Relaxed structures from a DFT study of Bi on Si's site at the Frank partial of interstitial type in Si (Fd-3m)

They can include metastable forms and reference structures, such as a clean host or a free molecule. Learned potentials proposed many of the starting structures, and made any amorphous part.

The defect in the dipole's cell (BiSi623, charge +1), relaxed in r2SCAN:
624
Lattice="20.0514 -20.3168 -0.0005 20.2121 20.3168 -0.0013 0 0 15.3992" pbc="T T T"
Si 25.357 -12.394 0.02
Si 18.642 -9.764 0.018
Si 14.12 -9.157 0.003
Si 20.889 -9.02 0.038
Si 14.132 -6.767 0.042
Si 25.551 6.803 0.039
Si 18.796 9.021 0.038
Si 25.574 9.193 0.001
Si 21.043 9.773 0.016
Si 14.339 12.397 0.019
Si 25.371 -10.051 0.057
Si 27.656 -9.524 0.101
Si 27.653 -7.142 0.116
Si 20.905 -6.672 0.078
Si 29.92 -6.572 0.13
Si 23.182 -5.997 0.098
Si 16.366 -5.898 0.067
Si 23.204 -3.627 0.136
Si 16.375 -3.519 0.117
Si 11.796 -2.811 0.12
Si 18.652 -2.739 0.127
Si 21.022 2.751 0.125
Si 27.887 3.152 0.091
Si 23.297 3.541 0.113
Si 16.446 3.605 0.138
Si 23.32 5.921 0.063
Si 16.491 5.98 0.098
Si 9.775 6.561 0.131
Si 18.769 6.67 0.077
Si 12.04 7.141 0.118
Si 12.038 9.521 0.101
Si 14.322 10.054 0.057
Si 29.952 -4.178 0.167
Si 25.493 -2.953 0.157
Si 25.262 -0.569 0.249
Si 18.695 -0.367 0.189
Si 20.967 0.379 0.188
Si 14.16 2.894 0.166
Si 9.756 4.165 0.176
Si 14.169 0.473 0.278
Si 11.91 -0.295 0.425
Bi 27.751 0.365 0.494
Si 8.302 -1.338 1.472
Si 31.372 1.332 1.477
Si 6.015 -1.135 1.597
Si 33.668 1.14 1.6
Si 35.868 -1.95 1.738
Si 33.76 -1.121 1.656
Si 5.955 1.126 1.655
Si 3.845 1.957 1.739
Si 37.817 1.98 1.734
Si 22.093 18.35 1.732
Si 19.947 19.159 1.75
Si 19.751 -19.147 1.751
Si 17.564 -15.996 1.836
Si 6.385 -4.765 1.84
Si 8.503 -3.633 1.84
Si 31.192 3.641 1.841
Si 33.311 4.78 1.84
Si 22.131 16.009 1.835
Si 24.118 -16.061 1.869
Si 19.758 -15.204 1.854
Si 26.441 -13.252 1.944
Si 13.081 -13.208 1.869
Si 19.753 -12.873 1.897
Si 15.264 -12.233 1.888
Si 21.988 -12.146 1.919
Si 15.27 -9.875 1.926
Si 10.809 -9.567 1.893
Si 17.498 -9.021 1.947
Si 10.853 -7.189 1.888
Si 33.337 -4.739 1.9
Si 35.631 -4.249 1.869
Si 6.362 4.74 1.897
Si 28.84 7.232 1.895
Si 22.191 9.035 1.945
Si 28.885 9.608 1.894
Si 24.417 9.896 1.924
Si 17.706 12.154 1.918
Si 24.428 12.252 1.886
Si 19.939 12.884 1.896
Si 26.612 13.227 1.865
Si 13.255 13.253 1.945
Si 19.938 15.215 1.853
Si 28.739 -10.442 2.03
Si 22.007 -9.811 1.961
Si 24.283 -9.187 1.985
Si 31.005 -7.501 2.041
Si 24.301 -6.824 2.021
Si 17.511 -6.659 1.988
Si 26.585 -6.21 2.046
Si 12.975 -6.029 1.971
Si 19.773 -5.887 2.008
Si 12.963 -3.593 2.035
Si 19.799 -3.523 2.049
Si 15.222 -2.736 2.049
Si 24.456 2.755 2.037
Si 19.874 3.531 2.048
Si 19.91 5.895 2.005
Si 26.704 6.097 1.983
Si 13.106 6.207 2.046
Si 22.171 6.674 1.986
Si 15.385 6.826 2.02
Si 8.693 7.496 2.041
Si 15.409 9.189 1.985
Si 17.683 9.819 1.96
Si 10.955 10.438 2.03
Si 26.614 -3.8 2.088
Si 22.086 -2.793 2.069
Si 22.081 -0.414 2.135
Si 17.56 0.422 2.123
Si 17.587 2.798 2.066
Si 10.79 3.157 2.135
Si 26.704 3.67 2.066
Si 13.068 3.8 2.082
Si 28.915 -3.224 2.153
Si 15.296 -0.341 2.176
Si 24.338 0.354 2.196
Si 10.876 0.72 2.424
Si 28.934 -0.845 2.671
Si 8.826 -0.068 3.335
Si 30.951 0.081 3.393
Si 5.038 -1.925 3.544
Si 34.652 1.938 3.546
Si 32.594 -1.601 3.592
Si 2.884 -1.157 3.647
Si 36.809 1.169 3.645
Si 7.154 1.597 3.575
Si 20.762 -18.342 3.68
Si 36.853 -1.144 3.666
Si 2.848 1.155 3.663
Si 18.938 18.354 3.68
Si 20.833 -16.001 3.775
Si 23.049 -15.263 3.797
Si 16.47 -15.229 3.767
Si 16.431 -12.907 3.809
Si 23.078 -12.95 3.841
Si 18.644 -12.1 3.826
Si 11.954 -10.229 3.818
Si 9.705 -6.537 3.804
Si 5.182 -4.214 3.756
Si 9.725 -4.148 3.788
Si 32.257 -3.88 3.823
Si 7.444 3.882 3.819
Si 29.974 4.173 3.787
Si 34.514 4.228 3.755
Si 29.99 6.564 3.804
Si 32.125 7.723 3.796
Si 27.736 10.259 3.819
Si 21.05 12.113 3.825
Si 27.782 12.621 3.796
Si 23.261 12.924 3.807
Si 16.617 12.957 3.841
Si 23.226 15.244 3.765
Si 16.648 15.27 3.797
Si 18.863 16.012 3.774
Si 25.357 -12.394 3.87
Si 25.371 -10.051 3.908
Si 18.646 -9.76 3.868
Si 14.115 -9.164 3.854
Si 20.895 -9.012 3.889
Si 14.129 -6.772 3.892
Si 20.916 -6.661 3.928
Si 23.196 -5.975 3.949
Si 16.363 -5.9 3.917
Si 23.321 5.917 3.914
Si 16.491 5.98 3.948
Si 18.769 6.67 3.927
Si 25.547 6.814 3.905
Si 18.796 9.021 3.888
Si 25.572 9.2 3.857
Si 21.043 9.772 3.867
Si 14.322 10.054 3.908
Si 14.339 12.396 3.871
Si 27.655 -9.524 3.951
Si 27.654 -7.142 3.97
Si 29.924 -6.582 3.989
Si 29.951 -4.193 4.05
Si 23.234 -3.599 3.989
Si 16.374 -3.521 3.968
Si 25.521 -2.893 4.02
Si 11.796 -2.811 3.97
Si 18.65 -2.74 3.979
Si 18.689 -0.368 4.045
Si 21.026 2.751 3.976
Si 27.905 2.839 3.968
Si 14.16 2.894 4.016
Si 23.307 3.533 3.965
Si 16.446 3.604 3.989
Si 9.756 4.165 4.026
Si 9.775 6.561 3.981
Si 12.04 7.141 3.968
Si 12.038 9.521 3.952
Si 25.512 -0.473 4.124
Si 20.958 0.379 4.051
Si 14.169 0.473 4.128
Si 11.91 -0.295 4.274
Si 27.767 0.314 4.329
Si 8.302 -1.337 5.322
Si 6.015 -1.135 5.446
Si 31.423 1.363 5.362
Si 33.767 -1.115 5.527
Si 5.955 1.127 5.505
Si 33.706 1.146 5.465
Si 19.749 -19.146 5.599
Si 35.871 -1.951 5.598
Si 3.846 1.957 5.588
Si 37.813 1.98 5.582
Si 22.092 18.351 5.582
Si 19.946 19.16 5.601
Si 24.119 -16.061 5.719
Si 17.563 -15.995 5.686
Si 19.758 -15.203 5.704
Si 13.083 -13.205 5.718
Si 19.754 -12.872 5.747
Si 15.266 -12.23 5.738
Si 10.807 -9.572 5.741
Si 10.853 -7.194 5.737
Si 6.385 -4.764 5.691
Si 35.632 -4.249 5.72
Si 8.502 -3.632 5.689
Si 31.196 3.66 5.691
Si 6.362 4.74 5.747
Si 33.314 4.786 5.69
Si 28.838 7.216 5.737
Si 28.885 9.596 5.74
Si 24.427 12.255 5.738
Si 19.939 12.884 5.746
Si 26.611 13.228 5.716
Si 19.938 15.215 5.703
Si 22.131 16.011 5.684
Si 26.441 -13.252 5.794
Si 21.988 -12.145 5.769
Si 15.271 -9.873 5.775
Si 22.008 -9.81 5.81
Si 24.284 -9.184 5.834
Si 17.5 -9.019 5.796
Si 17.514 -6.657 5.837
Si 12.974 -6.031 5.821
Si 33.338 -4.737 5.751
Si 26.716 6.055 5.818
Si 22.171 6.671 5.836
Si 22.191 9.033 5.795
Si 15.409 9.189 5.835
Si 17.683 9.819 5.809
Si 24.415 9.9 5.778
Si 17.706 12.154 5.768
Si 13.255 13.254 5.796
Si 28.74 -10.442 5.88
Si 31.006 -7.506 5.897
Si 24.305 -6.82 5.87
Si 26.586 -6.204 5.896
Si 19.776 -5.883 5.856
Si 26.622 -3.797 5.933
Si 12.962 -3.595 5.885
Si 19.806 -3.52 5.898
Si 22.093 -2.789 5.917
Si 15.221 -2.737 5.899
Si 24.465 2.749 5.894
Si 17.589 2.798 5.916
Si 19.876 3.531 5.898
Si 26.723 3.614 5.882
Si 13.067 3.8 5.931
Si 19.91 5.895 5.856
Si 13.106 6.206 5.896
Si 15.385 6.826 5.87
Si 8.693 7.496 5.89
Si 10.956 10.435 5.883
Si 28.9 -3.153 5.99
Si 22.116 -0.413 5.971
Si 15.294 -0.342 6.028
Si 17.557 0.422 5.976
Si 24.384 0.353 6.021
Si 10.789 3.157 5.985
Si 28.819 -0.71 6.305
Si 10.874 0.72 6.273
Si 8.825 -0.067 7.184
Si 30.873 0.078 7.201
Si 5.039 -1.924 7.394
Si 32.544 -1.59 7.432
Si 7.153 1.597 7.425
Si 34.671 1.943 7.409
Si 20.761 -18.342 7.529
Si 2.885 -1.157 7.497
Si 36.859 -1.143 7.522
Si 2.847 1.156 7.512
Si 36.822 1.17 7.503
Si 18.942 18.353 7.534
Si 20.834 -16 7.624
Si 23.05 -15.262 7.646
Si 16.471 -15.226 7.617
Si 5.181 -4.213 7.606
Si 9.725 -4.149 7.637
Si 29.966 4.171 7.636
Si 34.515 4.232 7.606
Si 32.123 7.722 7.645
Si 27.782 12.617 7.644
Si 23.225 15.247 7.615
Si 16.649 15.27 7.648
Si 18.864 16.011 7.625
Si 16.432 -12.905 7.658
Si 23.078 -12.949 7.69
Si 25.357 -12.393 7.719
Si 18.645 -12.098 7.676
Si 11.954 -10.231 7.666
Si 18.648 -9.758 7.717
Si 14.114 -9.164 7.703
Si 20.896 -9.01 7.738
Si 14.13 -6.772 7.742
Si 9.704 -6.539 7.652
Si 32.252 -3.876 7.669
Si 7.444 3.881 7.669
Si 29.987 6.562 7.652
Si 25.557 6.792 7.739
Si 18.795 9.021 7.737
Si 25.577 9.185 7.7
Si 21.042 9.772 7.715
Si 27.737 10.253 7.664
Si 21.049 12.113 7.674
Si 14.339 12.397 7.721
Si 23.259 12.928 7.656
Si 16.617 12.956 7.691
Si 25.372 -10.05 7.757
Si 27.656 -9.522 7.801
Si 27.654 -7.14 7.816
Si 20.918 -6.66 7.777
Si 29.918 -6.562 7.83
Si 23.198 -5.972 7.798
Si 16.364 -5.9 7.766
Si 23.239 -3.596 7.837
Si 16.376 -3.52 7.816
Si 11.794 -2.812 7.819
Si 18.653 -2.739 7.826
Si 21.03 2.75 7.825
Si 27.896 2.83 7.816
Si 23.309 3.533 7.813
Si 16.445 3.605 7.837
Si 23.324 5.914 7.763
Si 16.49 5.98 7.798
Si 9.775 6.56 7.83
Si 18.768 6.671 7.776
Si 12.04 7.138 7.818
Si 12.039 9.517 7.802
Si 14.322 10.054 7.758
Si 29.94 -4.163 7.875
Si 25.525 -2.886 7.864
Si 18.702 -0.367 7.889
Si 20.978 0.378 7.888
Si 14.16 2.894 7.866
Si 9.756 4.164 7.875
Si 25.515 -0.464 7.974
Si 14.165 0.473 7.978
Si 11.907 -0.295 8.124
Si 27.772 0.312 8.135
Si 8.302 -1.337 9.171
Si 31.396 1.354 9.18
Si 6.015 -1.135 9.297
Si 33.683 1.146 9.304
Si 35.851 -1.948 9.441
Si 33.741 -1.116 9.362
Si 5.953 1.127 9.355
Si 3.844 1.957 9.438
Si 37.824 1.982 9.436
Si 22.097 18.351 9.433
Si 19.757 -19.147 9.452
Si 17.567 -15.994 9.535
Si 6.385 -4.764 9.539
Si 8.502 -3.632 9.539
Si 31.193 3.653 9.535
Si 33.311 4.786 9.539
Si 22.132 16.01 9.535
Si 19.952 19.16 9.452
Si 24.118 -16.061 9.568
Si 19.76 -15.202 9.553
Si 26.441 -13.252 9.643
Si 13.082 -13.205 9.565
Si 19.755 -12.871 9.596
Si 15.265 -12.23 9.586
Si 21.989 -12.144 9.618
Si 15.271 -9.873 9.624
Si 10.807 -9.572 9.59
Si 17.499 -9.019 9.645
Si 10.853 -7.193 9.586
Si 33.335 -4.735 9.596
Si 35.629 -4.248 9.568
Si 6.362 4.739 9.597
Si 28.837 7.219 9.584
Si 22.191 9.034 9.643
Si 28.885 9.597 9.588
Si 24.415 9.899 9.617
Si 17.707 12.153 9.619
Si 24.427 12.254 9.582
Si 19.939 12.884 9.596
Si 26.611 13.228 9.563
Si 13.253 13.256 9.644
Si 19.939 15.215 9.553
Si 28.739 -10.443 9.728
Si 22.009 -9.809 9.659
Si 24.284 -9.184 9.683
Si 31.004 -7.504 9.734
Si 24.305 -6.821 9.718
Si 17.514 -6.657 9.687
Si 26.586 -6.205 9.743
Si 12.974 -6.031 9.669
Si 19.776 -5.884 9.705
Si 12.962 -3.595 9.733
Si 19.805 -3.52 9.746
Si 15.221 -2.737 9.747
Si 24.464 2.749 9.745
Si 19.875 3.532 9.743
Si 26.723 3.614 9.728
Si 19.909 5.895 9.703
Si 26.716 6.054 9.667
Si 13.106 6.205 9.746
Si 22.171 6.672 9.682
Si 15.385 6.826 9.72
Si 8.693 7.495 9.74
Si 15.409 9.189 9.684
Si 17.683 9.818 9.66
Si 10.955 10.436 9.727
Si 26.623 -3.796 9.775
Si 28.902 -3.154 9.831
Si 22.093 -2.789 9.763
Si 22.116 -0.413 9.82
Si 17.556 0.422 9.816
Si 17.588 2.798 9.764
Si 10.789 3.157 9.835
Si 13.067 3.8 9.782
Si 15.293 -0.342 9.873
Si 24.383 0.353 9.869
Si 28.822 -0.709 10.114
Si 10.874 0.72 10.124
Si 8.826 -0.067 11.035
Si 30.869 0.084 11.043
Si 5.041 -1.926 11.244
Si 34.663 1.942 11.246
Si 32.538 -1.588 11.28
Si 2.888 -1.157 11.348
Si 36.816 1.17 11.347
Si 7.154 1.597 11.274
Si 20.763 -18.342 11.382
Si 36.853 -1.144 11.362
Si 2.849 1.156 11.365
Si 18.938 18.353 11.378
Si 20.833 -16 11.474
Si 23.049 -15.263 11.496
Si 16.473 -15.226 11.465
Si 23.077 -12.95 11.54
Si 16.433 -12.905 11.507
Si 18.645 -12.099 11.525
Si 11.954 -10.228 11.515
Si 9.705 -6.537 11.501
Si 5.182 -4.215 11.455
Si 9.725 -4.148 11.486
Si 32.252 -3.876 11.518
Si 7.444 3.882 11.518
Si 29.971 4.178 11.479
Si 34.518 4.232 11.451
Si 29.99 6.568 11.497
Si 32.125 7.725 11.493
Si 25.572 9.2 11.544
Si 27.736 10.258 11.511
Si 21.05 12.112 11.524
Si 27.782 12.621 11.492
Si 23.261 12.923 11.506
Si 16.616 12.957 11.54
Si 23.227 15.244 11.465
Si 16.648 15.27 11.495
Si 18.863 16.011 11.473
Si 25.357 -12.395 11.569
Si 25.37 -10.053 11.606
Si 18.647 -9.759 11.566
Si 27.654 -9.526 11.65
Si 14.115 -9.163 11.552
Si 20.895 -9.012 11.587
Si 14.129 -6.772 11.591
Si 20.916 -6.662 11.626
Si 23.195 -5.976 11.646
Si 16.363 -5.9 11.615
Si 23.32 5.918 11.611
Si 16.491 5.98 11.648
Si 18.769 6.67 11.626
Si 25.547 6.814 11.572
Si 18.796 9.021 11.587
Si 21.043 9.772 11.565
Si 14.321 10.054 11.607
Si 14.338 12.396 11.568
Si 27.652 -7.146 11.663
Si 29.919 -6.579 11.671
Si 29.944 -4.19 11.704
Si 23.234 -3.6 11.683
Si 16.373 -3.521 11.665
Si 25.521 -2.894 11.706
Si 11.796 -2.811 11.669
Si 18.65 -2.741 11.673
Si 18.687 -0.369 11.733
Si 20.954 0.379 11.723
Si 21.023 2.751 11.672
Si 27.903 2.836 11.659
Si 14.16 2.894 11.715
Si 23.302 3.536 11.657
Si 16.445 3.604 11.687
Si 9.756 4.164 11.725
Si 9.775 6.561 11.68
Si 12.039 7.141 11.668
Si 12.038 9.522 11.65
Si 25.514 -0.473 11.818
Si 14.169 0.473 11.827
Si 27.775 0.303 11.948
Si 11.91 -0.295 11.974
Si 8.303 -1.337 13.022
Si 31.403 1.368 13.024
Si 6.016 -1.135 13.147
Si 33.688 1.148 13.148
Si 33.75 -1.115 13.201
Si 5.956 1.126 13.205
Si 19.749 -19.147 13.301
Si 35.858 -1.948 13.286
Si 3.847 1.957 13.29
Si 37.814 1.98 13.285
Si 22.094 18.35 13.281
Si 19.948 19.159 13.298
Si 24.119 -16.06 13.419
Si 17.563 -15.996 13.385
Si 19.757 -15.204 13.404
Si 13.085 -13.2 13.414
Si 19.753 -12.874 13.446
Si 15.268 -12.229 13.436
Si 10.809 -9.567 13.439
Si 10.853 -7.19 13.436
Si 6.386 -4.765 13.39
Si 33.337 -4.739 13.442
Si 35.631 -4.248 13.417
Si 8.503 -3.633 13.389
Si 31.205 3.668 13.375
Si 6.362 4.74 13.447
Si 33.321 4.791 13.385
Si 28.841 7.23 13.428
Si 28.884 9.607 13.436
Si 24.428 12.252 13.435
Si 19.939 12.884 13.445
Si 26.612 13.227 13.414
Si 19.938 15.215 13.402
Si 22.132 16.009 13.384
Si 26.441 -13.252 13.493
Si 21.987 -12.147 13.468
Si 15.271 -9.872 13.474
Si 22.005 -9.813 13.509
Si 24.281 -9.19 13.533
Si 17.499 -9.02 13.495
Si 17.512 -6.658 13.536
Si 12.975 -6.029 13.519
Si 26.692 3.67 13.525
Si 26.704 6.097 13.5
Si 22.17 6.674 13.533
Si 22.191 9.035 13.493
Si 15.409 9.189 13.534
Si 17.683 9.818 13.509
Si 24.417 9.896 13.471
Si 17.706 12.153 13.467
Si 13.254 13.253 13.492
Si 28.739 -10.442 13.579
Si 31.004 -7.5 13.586
Si 24.299 -6.828 13.567
Si 26.581 -6.217 13.592
Si 19.773 -5.887 13.554
Si 26.614 -3.812 13.615
Si 12.962 -3.593 13.584
Si 19.798 -3.524 13.595
Si 22.085 -2.796 13.608
Si 15.222 -2.737 13.598
Si 17.587 2.798 13.615
Si 24.447 2.757 13.595
Si 19.874 3.532 13.594
Si 13.067 3.8 13.631
Si 19.909 5.895 13.554
Si 13.106 6.206 13.596
Si 15.385 6.826 13.569
Si 8.693 7.496 13.59
Si 10.955 10.439 13.579
Si 28.906 -3.213 13.659
Si 22.074 -0.418 13.653
Si 15.295 -0.341 13.725
Si 17.559 0.422 13.67
Si 24.326 0.355 13.674
Si 10.789 3.157 13.685
Si 28.934 -0.79 13.82
Si 10.876 0.72 13.973
Si 8.827 -0.068 14.885
Si 30.903 0.056 14.862
Si 5.039 -1.925 15.094
Si 32.568 -1.603 15.126
Si 7.155 1.597 15.125
Si 34.653 1.938 15.101
Si 20.762 -18.342 15.23
Si 2.885 -1.157 15.197
Si 36.855 -1.144 15.21
Si 2.847 1.155 15.213
Si 36.809 1.169 15.2
Si 18.94 18.353 15.227
Si 20.833 -16.001 15.324
Si 23.049 -15.263 15.346
Si 16.469 -15.229 15.316
Si 5.182 -4.214 15.305
Si 9.725 -4.148 15.337
Si 34.513 4.229 15.305
Si 30.026 4.253 15.328
Si 32.141 7.747 15.344
Si 27.782 12.619 15.344
Si 23.226 15.244 15.315
Si 16.648 15.27 15.345
Si 18.863 16.012 15.323
Si 16.429 -12.908 15.358
Si 23.078 -12.949 15.39
Si 18.641 -12.103 15.375
Si 11.96 -10.212 15.367
Si 9.705 -6.538 15.352
Si 32.261 -3.885 15.366
Si 7.444 3.882 15.369
Si 30.004 6.624 15.353
Si 27.738 10.255 15.365
Si 21.05 12.113 15.374
Si 23.261 12.924 15.356
Si 16.617 12.957 15.389
